Relaxed structures: V5RhIn2

Shear strain was applied to V5RhIn2 between [100] and [001]. The strain is the decrease of the right angle between them, in hundredths of a radian. Only the atoms relaxed in the strained cells.

V5RhIn2 (P-4m2), +1.5% shear strain between [100] and [001], relaxed in r2SCAN (VASP):
{"group": "Pm", "cell": {"a": 4.914, "b": 4.914, "c": 4.981, "beta": 90.86}, "sites": [["In", "1a", 0.5006, 0, 0.7448], ["In", "1b", 0.9992, 0.5, 0.2552], ["Rh", "1a", 0.9982, 0, 0.5], ["V", "1a", 0.0034, 0, 0], ["V", "1b", 0.2546, 0.5, 0.7639], ["V", "1b", 0.7458, 0.5, 0.7565], ["V", "2c", 0.4991, 0.2545, 0.2398]]}

V5RhIn2 (P-4m2), +1.5% shear strain between [100] and [001], relaxed in PBEsol (VASP):
{"group": "Pm", "cell": {"a": 4.873, "b": 4.873, "c": 4.951, "beta": 90.86}, "sites": [["In", "1a", 0.5007, 0, 0.7461], ["In", "1b", 0.9991, 0.5, 0.2539], ["Rh", "1a", 0.9982, 0, 0.5], ["V", "1a", 0.0035, 0, 0.0001], ["V", "1b", 0.2539, 0.5, 0.7629], ["V", "1b", 0.7466, 0.5, 0.7545], ["V", "2c", 0.499, 0.2537, 0.2413]]}

V5RhIn2 (P-4m2), +3% shear strain between [100] and [001], relaxed in r2SCAN (VASP):
{"group": "Pm", "cell": {"a": 4.914, "b": 4.914, "c": 4.982, "beta": 91.72}, "sites": [["In", "1a", 0.5012, 0, 0.7451], ["In", "1b", 0.9985, 0.5, 0.2548], ["Rh", "1a", 0.9964, 0, 0.5], ["V", "1a", 0.0069, 0, 0.0002], ["V", "1b", 0.2547, 0.5, 0.7668], ["V", "1b", 0.7457, 0.5, 0.7526], ["V", "2c", 0.4983, 0.2547, 0.2402]]}

V5RhIn2 (P-4m2), +3% shear strain between [100] and [001], relaxed in PBEsol (VASP):
{"group": "Pm", "cell": {"a": 4.873, "b": 4.873, "c": 4.952, "beta": 91.72}, "sites": [["In", "1a", 0.5013, 0, 0.7465], ["In", "1b", 0.9984, 0.5, 0.2535], ["Rh", "1a", 0.9963, 0, 0.5], ["V", "1a", 0.007, 0, 0.0002], ["V", "1b", 0.254, 0.5, 0.7659], ["V", "1b", 0.7468, 0.5, 0.7504], ["V", "2c", 0.4981, 0.254, 0.2417]]}

V5RhIn2 (P-4m2), +4.5% shear strain between [100] and [001], relaxed in r2SCAN (VASP):
{"group": "Pm", "cell": {"a": 4.915, "b": 4.914, "c": 4.982, "beta": 92.58}, "sites": [["In", "1a", 0.5018, 0, 0.7458], ["In", "1b", 0.9979, 0.5, 0.2541], ["Rh", "1a", 0.9946, 0, 0.5], ["V", "1a", 0.0103, 0, 0.0004], ["V", "1b", 0.2546, 0.5, 0.769], ["V", "1b", 0.7457, 0.5, 0.7486], ["V", "2c", 0.4975, 0.255, 0.241]]}

V5RhIn2 (P-4m2), +4.5% shear strain between [100] and [001], relaxed in PBEsol (VASP):
{"group": "Pm", "cell": {"a": 4.874, "b": 4.873, "c": 4.953, "beta": 92.58}, "sites": [["In", "1a", 0.5018, 0, 0.747], ["In", "1b", 0.9978, 0.5, 0.253], ["Rh", "1a", 0.9944, 0, 0.5], ["V", "1a", 0.0104, 0, 0.0004], ["V", "1b", 0.2539, 0.5, 0.7684], ["V", "1b", 0.7468, 0.5, 0.7467], ["V", "2c", 0.4974, 0.2544, 0.2422]]}
